Relaxed structures: Pnnm NiSb2(010) on Fm-3m Pd(100)

3 cells of NiSb2(010) on 8 of Pd(100), with [001] along [001]; the film is strained by +1.3% and +0.5% in the plane and −0.3% along its normal. The learned potential PET-MAD placed the film on the substrate, for up to three pairs of terminations. DFT then relaxed up to 6 Å on each side of the interface, with the rest of the substrate held and the rest of the film rigid, and the same atoms of each slab alone.

The interface (12 Ni, 48 Pd and 24 Sb atoms), relaxed in r2SCAN+rVV10:
84
Lattice="2.7557 2.7557 0 -11.023 11.023 0 0 0 35.84" pbc="T T F"
Pd -1.376 1.379 6.567
Pd 1.38 1.379 6.567
Pd -4.132 4.134 6.567
Pd -1.376 4.134 6.567
Pd -6.887 6.89 6.567
Pd -4.132 6.89 6.567
Pd -9.643 9.646 6.567
Pd -6.888 9.646 6.567
Pd 0.001 0 8.487
Pd -2.755 2.756 8.487
Pd 0.001 2.756 8.487
Pd -5.511 5.512 8.487
Pd -2.755 5.512 8.487
Pd -8.266 8.267 8.487
Pd -5.51 8.267 8.487
Pd -8.266 11.023 8.487
Pd -1.376 1.379 10.419
Pd 1.379 1.379 10.419
Pd -4.132 4.135 10.419
Pd -1.377 4.135 10.419
Pd -6.888 6.891 10.419
Pd -4.132 6.891 10.419
Pd -9.644 9.646 10.419
Pd -6.888 9.646 10.419
Pd 0.02 2.738 12.333
Pd -2.753 2.756 12.31
Pd -2.769 5.528 12.331
Pd -11.005 11.008 12.348
Pd -5.53 5.532 12.355
Pd -8.273 8.275 12.373
Pd -5.529 8.287 12.373
Pd -8.256 11.014 12.368
Pd -1.377 4.135 14.226
Pd -1.386 1.388 14.253
Pd -4.116 4.118 14.265
Pd -6.913 6.915 14.336
Pd -4.137 6.894 14.3
Pd -9.63 12.388 14.307
Pd -9.65 9.652 14.359
Pd -6.911 9.669 14.381
Pd -0.068 2.826 16.167
Pd -2.658 5.416 16.196
Pd -0.043 0.045 16.289
Pd -5.49 5.492 16.258
Pd -5.481 8.239 16.317
Pd -2.749 2.751 16.356
Pd -8.289 8.291 16.372
Pd -8.315 11.073 16.41
Sb -3.92 6.678 17.93
Sb 1.178 1.579 18.001
Sb -6.846 9.603 18.097
Sb -1.338 4.096 18.213
Ni -1.444 1.446 18.429
Ni -9.151 9.153 19.175
Ni -5.782 5.784 19.29
Sb -5.361 8.119 20.118
Sb -8.69 11.448 20.233
Sb -1.145 1.147 20.986
Sb -4.686 4.688 21.229
Sb -8.457 8.459 21.478
Ni 1.203 1.554 22.158
Ni -2.431 5.189 22.281
Ni -6.07 8.828 22.342
Sb -2.739 2.741 22.917
Sb -6.354 6.356 23.032
Sb -10.197 10.199 23.102
Sb 0.404 2.354 24.459
Sb -3.271 6.028 24.459
Sb -6.945 9.702 24.459
Ni -1.993 1.994 25.315
Ni -5.667 5.669 25.315
Ni -9.342 9.343 25.315
Sb -1.626 4.384 26.151
Sb -5.3 8.059 26.151
Sb -8.974 11.733 26.151
Sb 1.447 4.061 27.745
Sb -2.227 7.736 27.745
Sb -5.902 11.41 27.745
Ni 1.175 1.575 28.265
Ni -2.499 5.249 28.265
Ni -6.174 8.923 28.265
Sb -0.29 5.796 29.339
Sb -3.964 9.471 29.339
Sb -7.638 13.145 29.339

The strained slab of Pnnm NiSb2(010) alone (12 Ni and 24 Sb atoms), relaxed in r2SCAN+rVV10:
36
Lattice="2.7557 2.7557 0 -11.023 11.023 0 0 0 25.6" pbc="T T F"
Sb 0.123 2.634 7.247
Sb -3.552 6.308 7.248
Sb -7.226 9.983 7.248
Ni -2.086 2.087 8.281
Ni -5.76 5.761 8.282
Ni -9.435 9.436 8.282
Sb -1.796 4.553 8.826
Sb -5.47 8.227 8.826
Sb -9.145 11.902 8.826
Sb -1.171 1.173 10.373
Sb -4.845 4.848 10.373
Sb -8.519 8.522 10.373
Ni 1.208 1.551 11.263
Ni -2.467 5.225 11.263
Ni -6.141 8.9 11.263
Sb -2.814 2.817 12.114
Sb -6.489 6.492 12.114
Sb -10.163 10.166 12.114
Sb 0.393 2.367 13.495
Sb -3.282 6.042 13.495
Sb -6.956 9.716 13.495
Ni -2.004 2.008 14.352
Ni -5.678 5.682 14.352
Ni -9.352 9.357 14.352
Sb -1.636 4.398 15.187
Sb -5.311 8.072 15.187
Sb -8.985 11.747 15.187
Sb -1.319 1.319 16.782
Sb -4.994 4.994 16.782
Sb -8.668 8.668 16.782
Ni 1.164 1.588 17.301
Ni -2.51 5.263 17.301
Ni -6.185 8.937 17.301
Sb -0.3 5.81 18.376
Sb -3.975 9.484 18.376
Sb -7.649 13.159 18.376
